Tetragonal SrAgTeBr from first principles

This crystal was derived from SrAgTeCl (P4/nmm; itself a constructed crystal) by replacing Cl by Br.

HSE06: hybrid DFT (VASP), gave the structure
r2SCAN: meta-GGA DFT (VASP), relaxed for itself
PET-OMat-S: machine-learned potential, relaxed for itself

Computing times, on virtual CPUs of a shared Intel Xeon server
Method | k-points | One run
HSE06 (VASP) | 4×4×2 | 6.7 min on 8 CPUs
r2SCAN (VASP) | 6×6×3 | 4 min on 1 CPU
TPSS (VASP) | 6×6×3 | 3.9 min on 1 CPU
r2SCAN0 (VASP) | 3×3×2 | 1.9 min on 4 CPUs
PET-OMat-S | n/a | under 1 s on 1 CPU
One run is the wall time to compute the 8-atom cell from scratch, at fixed geometry with those k-points, plus any analysis of its bands, orbitals and charges, which differs between methods. Semilocal runs correct the energies, forces and stresses of HSE06 (VASP) for a coarse k-mesh, and a single run's time leaves them out.

Spin-orbit coupling is left out of the properties listed below, though the crystal holds Te. The formation energy's elemental references include the Br2 molecule. The HSE06 k-mesh is coarse, which can put its gap about 0.05 eV off.

The crystal is tetragonal (P4/nmm). Its primitive cell in POSCAR format:
SrAgTeBr
1.0
4.8144 0 0
0 4.8144 0
0 0 9.9406
Br Sr Ag Te
2 2 2 2
Direct
0 0 0.5
0.5 0.5 0.5
0.5 0 0.3051
0 0.5 0.6949
0 0 0
0.5 0.5 0
0.5 0 0.8316
0 0.5 0.1684

Property | HSE06 | r2SCAN | PET-OMat-S
Band gap (eV) | 1.94 | 1.68 | n/a
Formation energy (eV/atom) | −1.375 | −1.427 | −1.250
Volume per atom (Å³) | 28.80 | 28.69 | 28.91
Bulk modulus (GPa) | n/a | n/a | 30
Harmonic-mean electron mass (m_e) | 0.205 | 0.220 | n/a
Harmonic-mean hole mass (m_e) | 0.60 | 0.65 | n/a

In HSE06 the gap is direct; the valence edge is mainly Te p. r2SCAN0 typically makes a semiconductor's gap 0.7 eV too wide. The hybrid r2SCAN0 in the program VASP disagrees on the band gap, giving 2.90 eV. Local-orbital PBEsol+D3(BJ) in the program SIESTA disagrees on the volume per atom, giving 25.58 Å³.

At 0 K, PBEsol in the program VASP finds a vibration that is very soft or unstable, though local-orbital PBEsol+D3(BJ) in the program SIESTA finds no imaginary vibration at the zone centre.